Relaxed structures: VFe4AlSi2

Films of VFe4AlSi2 with (11-20) faces were cut to different thicknesses. Each has the bulk's composition, and bare surfaces. Indices refer to the conventional cell of the ordered crystal (R-3m). On the cubic axes of the simpler crystal in which Al and V aren't told apart, (11-20) is of the type {110}. The in-plane lattice was held at the bulk's, and all atoms relaxed.

The (11-20) surface of VFe4AlSi2 (R-3m), 3.9 Å film, spin-polarized, relaxed in r2SCAN (VASP) (doubtful):
16
Lattice="6.8041 0.0018 0 -2.2617 6.4044 0 0 0 14.958" pbc="T T F"
Al 3.402 0.001 5.824
Si 1.048 1.61 6.321
Si 3.494 4.797 6.321
Fe 5.628 0.76 6.498
V -1.131 3.202 6.509
Fe -1.085 5.646 6.498
Fe 3.292 2.436 6.679
Fe 1.251 3.97 6.679
Fe 2.382 0.768 8.279
Fe 2.161 5.639 8.279
V 0 0 8.449
Fe 0.045 2.444 8.459
Fe 4.497 3.962 8.459
Si 4.625 1.594 8.637
Si -0.083 4.812 8.637
Al 2.271 3.203 9.134

The (11-20) surface of VFe4AlSi2 (R-3m), 3.9 Å film, spin-polarized, relaxed in PBEsol (VASP) (doubtful):
16
Lattice="6.794 0 0 -2.2601 6.3999 0 0 0 14.958" pbc="T T F"
Al 3.397 0 6.01
Si 1.048 1.631 6.385
Si 3.486 4.769 6.385
Fe 5.699 0.75 6.558
V -1.13 3.2 6.551
Fe -1.165 5.65 6.558
Fe 3.273 2.4 6.714
Fe 1.26 4 6.714
Fe 2.39 0.8 8.244
Fe 2.143 5.6 8.244
V 0 0 8.407
Fe -0.035 2.45 8.4
Fe 4.569 3.95 8.4
Si 4.616 1.569 8.573
Si -0.082 4.83 8.573
Al 2.267 3.2 8.948

The (11-20) surface of VFe4AlSi2 (R-3m), 5.9 Å film, relaxed in r2SCAN (VASP):
24
Lattice="6.8041 0.0018 0 -2.2617 6.4044 0 0 0 16.9159" pbc="T T F"
Al 3.402 0.001 6.358
Si 1.148 1.601 6.489
Fe 3.415 2.46 6.548
V -1.131 3.202 6.487
Fe 1.127 3.946 6.548
Si 3.394 4.805 6.489
Fe 5.733 0.818 6.558
Fe -1.191 5.588 6.558
V 0 0 8.458
Fe 2.271 0.783 8.458
Si 4.511 1.569 8.458
Fe -0.048 2.422 8.458
Al 2.271 3.203 8.458
Fe 4.591 3.985 8.458
Si 0.031 4.837 8.458
Fe 2.271 5.623 8.458
Fe 5.733 0.818 10.358
Si 1.148 1.601 10.427
Fe 3.415 2.46 10.368
V -1.131 3.202 10.429
Fe 1.127 3.946 10.368
Si 3.394 4.805 10.427
Fe -1.191 5.588 10.358
Al 3.402 0.001 10.558

The (11-20) surface of VFe4AlSi2 (R-3m), 5.9 Å film, relaxed in PBEsol (VASP):
24
Lattice="6.794 0 0 -2.2601 6.3999 0 0 0 16.9159" pbc="T T F"
Al 3.397 0 6.309
Si 1.141 1.594 6.476
V -1.13 3.2 6.497
Si 3.393 4.806 6.476
Fe 5.721 0.812 6.567
Fe 3.411 2.454 6.553
Fe 1.123 3.945 6.553
Fe -1.187 5.587 6.567
V 0 0 8.458
Fe 2.278 0.78 8.458
Si 4.519 1.566 8.458
Fe -0.045 2.424 8.458
Al 2.267 3.2 8.458
Fe 4.579 3.976 8.458
Si 0.015 4.834 8.458
Fe 2.256 5.62 8.458
Fe 5.721 0.812 10.349
Fe -1.187 5.587 10.349
Si 1.141 1.594 10.44
Fe 3.411 2.454 10.363
V -1.13 3.2 10.419
Fe 1.123 3.945 10.363
Si 3.393 4.806 10.44
Al 3.397 0 10.607

The (11-20) surface of VFe4AlSi2 (R-3m), 7.8 Å film, relaxed in r2SCAN (VASP) (doubtful):
32
Lattice="6.8041 0.0018 0 -2.2617 6.4044 0 0 0 18.8739" pbc="T T F"
Al 3.402 0.001 6.358
Fe 5.731 0.803 6.547
Si 1.138 1.61 6.481
Fe 3.403 2.459 6.546
V -1.131 3.202 6.497
Fe 1.139 3.947 6.546
Si 3.405 4.796 6.481
Fe -1.188 5.603 6.547
V 0 0 8.432
Si 4.515 1.583 8.426
Si 0.028 4.823 8.426
Fe 2.248 0.792 8.469
Fe -0.033 2.405 8.453
Al 2.271 3.203 8.483
Fe 4.576 4.001 8.453
Fe 2.294 5.615 8.469
Al 3.402 0.001 10.391
Fe 5.707 0.799 10.421
Si 1.159 1.621 10.448
Fe 3.425 2.412 10.405
V -1.131 3.202 10.442
Fe 1.117 3.994 10.405
Si 3.384 4.785 10.448
Fe -1.164 5.608 10.421
Fe 2.27 0.745 12.328
Fe -0.057 2.401 12.327
Fe 4.6 4.006 12.327
Fe 2.272 5.661 12.328
V 0 0 12.376
Si 4.536 1.594 12.393
Si 0.007 4.813 12.393
Al 2.271 3.203 12.516

The (11-20) surface of VFe4AlSi2 (R-3m), 7.8 Å film, relaxed in PBEsol (VASP) (doubtful):
32
Lattice="6.794 0 0 -2.2601 6.3999 0 0 0 18.8739" pbc="T T F"
Al 3.397 0 6.316
Si 1.135 1.604 6.471
V -1.13 3.2 6.498
Si 3.399 4.796 6.471
Fe 5.721 0.803 6.553
Fe 3.402 2.457 6.558
Fe 1.132 3.943 6.558
Fe -1.187 5.597 6.553
V 0 0 8.426
Si 4.519 1.585 8.434
Si 0.015 4.815 8.434
Fe 2.247 0.788 8.466
Fe -0.031 2.405 8.454
Al 2.267 3.2 8.488
Fe 4.565 3.995 8.454
Fe 2.287 5.612 8.466
Al 3.397 0 10.385
Fe 5.695 0.795 10.419
Si 1.145 1.615 10.439
Fe 3.417 2.412 10.408
V -1.13 3.2 10.448
Fe 1.117 3.988 10.408
Si 3.389 4.785 10.439
Fe -1.162 5.605 10.419
Fe 2.262 0.743 12.316
Fe -0.057 2.397 12.321
Fe 4.591 4.003 12.321
Fe 2.272 5.656 12.316
V 0 0 12.376
Si 4.529 1.596 12.403
Si 0.005 4.804 12.403
Al 2.267 3.2 12.558

The (11-20) surface of VFe4AlSi2 (R-3m), 9.8 Å film, relaxed in r2SCAN (VASP):
40
Lattice="6.8041 0.0018 0 -2.2617 6.4044 0 0 0 20.8318" pbc="T T F"
Al 3.402 0.001 6.351
Fe 5.733 0.804 6.547
Si 1.141 1.609 6.478
Fe 3.401 2.46 6.547
V -1.131 3.202 6.496
Fe 1.141 3.946 6.547
Si 3.402 4.797 6.478
Fe -1.19 5.603 6.547
V 0 0 8.427
Si 4.515 1.576 8.427
Si 0.027 4.831 8.427
Fe 2.254 0.792 8.468
Fe -0.034 2.409 8.453
Al 2.271 3.203 8.485
Fe 4.577 3.997 8.453
Fe 2.289 5.614 8.468
Al 3.402 0.001 10.416
Fe 5.696 0.819 10.416
Si 1.156 1.593 10.416
Fe 3.436 2.413 10.416
V -1.131 3.202 10.416
Fe 1.106 3.993 10.416
Si 3.386 4.813 10.416
Fe -1.153 5.587 10.416
Al 2.271 3.203 12.347
V 0 0 12.405
Fe 2.254 0.792 12.364
Si 4.515 1.576 12.405
Fe -0.034 2.409 12.379
Fe 4.577 3.997 12.379
Si 0.027 4.831 12.405
Fe 2.289 5.614 12.364
Fe 5.733 0.804 14.285
Fe 3.401 2.46 14.285
V -1.131 3.202 14.336
Fe 1.141 3.946 14.285
Fe -1.19 5.603 14.285
Si 1.141 1.609 14.354
Si 3.402 4.797 14.354
Al 3.402 0.001 14.481

The (11-20) surface of VFe4AlSi2 (R-3m), 9.8 Å film, relaxed in PBEsol (VASP):
40
Lattice="6.794 0 0 -2.2601 6.3999 0 0 0 20.8318" pbc="T T F"
Al 3.397 0 6.314
Si 1.138 1.602 6.468
V -1.13 3.2 6.499
Si 3.396 4.798 6.468
Fe 5.722 0.804 6.553
Fe 3.4 2.457 6.558
Fe 1.134 3.943 6.558
Fe -1.188 5.596 6.553
V 0 0 8.414
Si 4.521 1.575 8.433
Si 0.013 4.825 8.433
Fe 2.253 0.789 8.468
Fe -0.032 2.408 8.454
Al 2.267 3.2 8.491
Fe 4.566 3.991 8.454
Fe 2.281 5.611 8.468
Al 3.397 0 10.416
Fe 5.688 0.817 10.416
Si 1.142 1.584 10.416
Fe 3.432 2.411 10.416
V -1.13 3.2 10.416
Fe 1.102 3.989 10.416
Si 3.392 4.816 10.416
Fe -1.154 5.583 10.416
Al 2.267 3.2 12.341
V 0 0 12.418
Fe 2.253 0.789 12.364
Si 4.521 1.575 12.398
Fe -0.032 2.408 12.377
Fe 4.566 3.991 12.377
Si 0.013 4.825 12.398
Fe 2.281 5.611 12.364
Fe 5.722 0.804 14.279
Fe 3.4 2.457 14.274
V -1.13 3.2 14.333
Fe 1.134 3.943 14.274
Fe -1.188 5.596 14.279
Si 1.138 1.602 14.364
Si 3.396 4.798 14.364
Al 3.397 0 14.517
